Relaxed crystal structures

Be3In2O4 (P42/nnm), relaxed in r2SCAN:
{"group": "P4_2/nnm", "origin": 2, "cell": {"a": 4.126, "c": 12.863}, "sites": [["Be", "2a", 0.25, 0.75, 0.25], ["Be", "4c", 0.25, 0.25, 0.25], ["In", "4g", 0.75, 0.25, 0.0571], ["O", "8m", 0.0119, 0.9881, 0.1894]]}

Be3In2O4 (C2221), relaxed in r2SCAN:
{"group": "C222_1", "cell": {"a": 28.442, "b": 3.775, "c": 3.765}, "sites": [["Be", "4b", 0, 0.2445, 0.25], ["Be", "8c", 0.0673, 0.2657, 0.7354], ["O", "4a", 0.0345, 0, 0], ["O", "4a", 0.4675, 0, 0], ["O", "4a", 0.6019, 0, 0], ["O", "4a", 0.8983, 0, 0], ["In", "4a", 0.1429, 0, 0], ["In", "4a", 0.2855, 0, 0]]}

Be3In2O4 (P-4m2), relaxed in r2SCAN:
{"group": "P-4m2", "cell": {"a": 2.853, "c": 12.439}, "sites": [["Be", "1a", 0, 0, 0], ["Be", "2f", 0.5, 0.5, 0.1434], ["In", "2e", 0, 0, 0.3485], ["O", "2g", 0, 0.5, 0.0716], ["O", "2g", 0, 0.5, 0.7857]]}

Be3In2O4 (Cmm2), relaxed in r2SCAN:
{"group": "Cmm2", "cell": {"a": 5.402, "b": 5.402, "c": 56.266}, "sites": [["O", "4c", 0.25, 0.25, 0], ["Be", "4d", 0.2667, 0, 0.0173], ["O", "2a", 0, 0, 0.0337], ["O", "2b", 0, 0.5, 0.0348], ["Be", "4e", 0, 0.247, 0.051], ["O", "4c", 0.25, 0.25, 0.0678], ["Be", "4d", 0.2505, 0, 0.0845], ["O", "2a", 0, 0, 0.1013], ["O", "2b", 0, 0.5, 0.1013], ["Be", "4e", 0, 0.2499, 0.1181], ["O", "4c", 0.25, 0.25, 0.1349], ["Be", "4d", 0.25, 0, 0.1516], ["O", "2a", 0, 0, 0.1684], ["O", "2b", 0, 0.5, 0.1684], ["Be", "4e", 0, 0.25, 0.1852], ["O", "4c", 0.25, 0.25, 0.202], ["Be", "4d", 0.25, 0, 0.2187], ["O", "2a", 0, 0, 0.2355], ["O", "2b", 0, 0.5, 0.2355], ["Be", "4e", 0, 0.25, 0.2523], ["O", "4c", 0.25, 0.25, 0.2691], ["Be", "4d", 0.2499, 0, 0.2858], ["O", "2a", 0, 0, 0.3026], ["O", "2b", 0, 0.5, 0.3026], ["Be", "4e", 0, 0.2505, 0.3194], ["O", "4c", 0.25, 0.25, 0.3362], ["Be", "4d", 0.247, 0, 0.3529], ["O", "2a", 0, 0, 0.3702], ["O", "2b", 0, 0.5, 0.3691], ["Be", "4e", 0, 0.2667, 0.3866], ["O", "4c", 0.25, 0.25, 0.4039], ["In", "2a", 0, 0, 0.4239], ["In", "2a", 0, 0, 0.4728], ["O", "4c", 0.25, 0.25, 0.4912], ["In", "2b", 0, 0.5, 0.5095], ["In", "2b", 0, 0.5, 0.5587], ["O", "4c", 0.25, 0.25, 0.577], ["In", "2a", 0, 0, 0.596], ["In", "2b", 0, 0.5, 0.6326], ["In", "2a", 0, 0, 0.6645], ["In", "2b", 0, 0.5, 0.697], ["In", "2a", 0, 0, 0.7287], ["In", "2b", 0, 0.5, 0.761], ["In", "2a", 0, 0, 0.7927], ["In", "2b", 0, 0.5, 0.8252], ["In", "2a", 0, 0, 0.8572], ["In", "2b", 0, 0.5, 0.8938], ["O", "4c", 0.25, 0.25, 0.9127], ["In", "2a", 0, 0, 0.931], ["In", "2a", 0, 0, 0.9801]]}

Be3In2O4 (Cmm2), relaxed in r2SCAN:
{"group": "Cmm2", "cell": {"a": 5.411, "b": 5.411, "c": 57.075}, "sites": [["Be", "4d", 0.247, 0, 0], ["Be", "4d", 0.2499, 0, 0.0661], ["Be", "4d", 0.25, 0, 0.1321], ["Be", "4d", 0.25, 0, 0.1981], ["Be", "4d", 0.2505, 0, 0.2642], ["Be", "4d", 0.2668, 0, 0.3303], ["Be", "4e", 0, 0.247, 0.2972], ["Be", "4e", 0, 0.25, 0.0991], ["Be", "4e", 0, 0.25, 0.1651], ["Be", "4e", 0, 0.2499, 0.2312], ["Be", "4e", 0, 0.2505, 0.033], ["Be", "4e", 0, 0.2668, 0.9669], ["In", "2a", 0, 0, 0.367], ["In", "2a", 0, 0, 0.4153], ["In", "2a", 0, 0, 0.5267], ["In", "2a", 0, 0, 0.5872], ["In", "2a", 0, 0, 0.6545], ["In", "2a", 0, 0, 0.712], ["In", "2a", 0, 0, 0.7613], ["In", "2a", 0, 0, 0.8819], ["In", "2a", 0, 0, 0.9302], ["In", "2b", 0, 0.5, 0.4514], ["In", "2b", 0, 0.5, 0.5006], ["In", "2b", 0, 0.5, 0.5581], ["In", "2b", 0, 0.5, 0.6254], ["In", "2b", 0, 0.5, 0.686], ["In", "2b", 0, 0.5, 0.7973], ["In", "2b", 0, 0.5, 0.8458], ["O", "2a", 0, 0, 0.0495], ["O", "2a", 0, 0, 0.1156], ["O", "2a", 0, 0, 0.1816], ["O", "2a", 0, 0, 0.2477], ["O", "2a", 0, 0, 0.3142], ["O", "2a", 0, 0, 0.983], ["O", "2b", 0, 0.5, 0.0496], ["O", "2b", 0, 0.5, 0.1156], ["O", "2b", 0, 0.5, 0.1816], ["O", "2b", 0, 0.5, 0.2476], ["O", "2b", 0, 0.5, 0.3132], ["O", "2b", 0, 0.5, 0.9841], ["O", "4c", 0.25, 0.25, 0.0165], ["O", "4c", 0.25, 0.25, 0.0826], ["O", "4c", 0.25, 0.25, 0.1486], ["O", "4c", 0.25, 0.25, 0.2146], ["O", "4c", 0.25, 0.25, 0.2807], ["O", "4c", 0.25, 0.25, 0.3474], ["O", "4c", 0.25, 0.25, 0.4334], ["O", "4c", 0.25, 0.25, 0.7793], ["O", "4c", 0.25, 0.25, 0.8639], ["O", "4c", 0.25, 0.25, 0.9498]]}

Be3In2O4 (P-421m), relaxed in r2SCAN:
{"group": "P-42_1m", "cell": {"a": 3.804, "c": 59.737}, "sites": [["O", "2a", 0, 0, 0], ["Be", "4e", 0.25, 0.75, 0.0159], ["O", "2c", 0, 0.5, 0.0317], ["O", "2c", 0, 0.5, 0.9683], ["Be", "4e", 0.25, 0.75, 0.9524], ["O", "4d", 0, 0, 0.0634], ["Be", "4e", 0.2499, 0.7499, 0.0793], ["O", "2c", 0, 0.5, 0.0952], ["O", "2c", 0, 0.5, 0.9049], ["Be", "4e", 0.2495, 0.7495, 0.889], ["O", "4d", 0, 0, 0.1269], ["Be", "4e", 0.247, 0.747, 0.1427], ["O", "2c", 0, 0.5, 0.1591], ["O", "2c", 0, 0.5, 0.8419], ["Be", "4e", 0.2335, 0.7335, 0.8255], ["O", "4d", 0, 0, 0.1909], ["In", "2c", 0, 0.5, 0.2098], ["In", "2c", 0, 0.5, 0.2565], ["In", "2c", 0, 0.5, 0.7182], ["In", "2c", 0, 0.5, 0.6713], ["O", "4d", 0, 0, 0.3461], ["In", "2c", 0, 0.5, 0.3635], ["In", "2c", 0, 0.5, 0.4103], ["In", "2c", 0, 0.5, 0.5642], ["In", "2c", 0, 0.5, 0.5174], ["O", "2b", 0, 0, 0.5]]}

Be3In2O4 (P63/mmc), relaxed in r2SCAN:
{"group": "P6_3/mmc", "cell": {"a": 5.422, "c": 10.766}, "sites": [["O", "2b", 0, 0, 0.25], ["Be", "6h", 0.832, 0.664, 0.25], ["O", "6h", 0.5036, 0.0072, 0.25], ["In", "4f", "1/3", "2/3", 0.0918]]}

Be3In2O4 (I-42m), relaxed in r2SCAN:
{"group": "I-42m", "cell": {"a": 3.845, "c": 30.654}, "sites": [["Be", "2a", 0, 0, 0], ["Be", "2b", 0, 0, 0.5], ["Be", "8h", 0, 0.5, 0.0614], ["O", "8i", 0.2496, 0.2496, 0.0306], ["O", "8i", 0.262, 0.738, 0.0916], ["In", "4e", 0, 0, 0.1373], ["In", "4e", 0, 0, 0.2279]]}

Be3In2O4 (I-4m2), relaxed in r2SCAN:
{"group": "I-4m2", "cell": {"a": 2.853, "c": 24.873}, "sites": [["Be", "2a", 0, 0, 0], ["Be", "4e", 0, 0, 0.5717], ["In", "4e", 0, 0, 0.1745], ["O", "4f", 0, 0.5, 0.0358], ["O", "4f", 0, 0.5, 0.8928]]}

Be3In2O4 (P-421m), relaxed in r2SCAN:
{"group": "P-42_1m", "cell": {"a": 3.851, "c": 56.06}, "sites": [["O", "2a", 0, 0, 0], ["Be", "4e", 0.25, 0.75, 0.0167], ["O", "2c", 0, 0.5, 0.0334], ["O", "2c", 0, 0.5, 0.9666], ["Be", "4e", 0.25, 0.75, 0.9499], ["O", "4d", 0, 0, 0.0668], ["Be", "4e", 0.2499, 0.7499, 0.0836], ["O", "2c", 0, 0.5, 0.1003], ["O", "2c", 0, 0.5, 0.8998], ["Be", "4e", 0.2495, 0.7495, 0.883], ["O", "4d", 0, 0, 0.1337], ["Be", "4e", 0.2469, 0.7469, 0.1504], ["O", "2c", 0, 0.5, 0.1676], ["O", "2c", 0, 0.5, 0.8335], ["Be", "4e", 0.2327, 0.7327, 0.8161], ["O", "4d", 0, 0, 0.2012], ["In", "2c", 0, 0.5, 0.2211], ["In", "2c", 0, 0.5, 0.2703], ["O", "4d", 0, 0, 0.2885], ["In", "2c", 0, 0.5, 0.6934], ["In", "2c", 0, 0.5, 0.6438], ["In", "2c", 0, 0.5, 0.3781], ["In", "2c", 0, 0.5, 0.5896], ["In", "2c", 0, 0.5, 0.4321], ["In", "2c", 0, 0.5, 0.4819], ["O", "2b", 0, 0, 0.5]]}

Be3In2O4 (Pca21), relaxed in r2SCAN:
{"group": "Pca2_1", "cell": {"a": 4.721, "b": 36.888, "c": 4.443}, "sites": [["Be", "4a", 0.0834, 0.0181, -0.002], ["Be", "4a", 0.0832, 0.0906, -0.002], ["Be", "4a", 0.0834, 0.8731, -0.0018], ["Be", "4a", 0.0834, 0.9456, -0.0019], ["Be", "4a", 0.084, 0.1632, -0.001], ["Be", "4a", 0.0849, 0.8016, 0.0002], ["In", "4a", 0.0003, 0.5363, 0.9305], ["In", "4a", 0.0045, 0.3862, 0.4269], ["In", "4a", 0.0057, 0.6687, 0.4262], ["In", "4a", 0.012, 0.2544, 0.9406], ["O", "4a", 0.0005, 0.5239, 0.4303], ["O", "4a", 0.0265, 0.2404, 0.4273], ["O", "4a", 0.0847, 0.0181, 0.3749], ["O", "4a", 0.0848, 0.0907, 0.3749], ["O", "4a", 0.0849, 0.8733, 0.375], ["O", "4a", 0.0847, 0.9457, 0.3749], ["O", "4a", 0.0876, 0.1634, 0.3737], ["O", "4a", 0.0917, 0.8023, 0.3703]]}
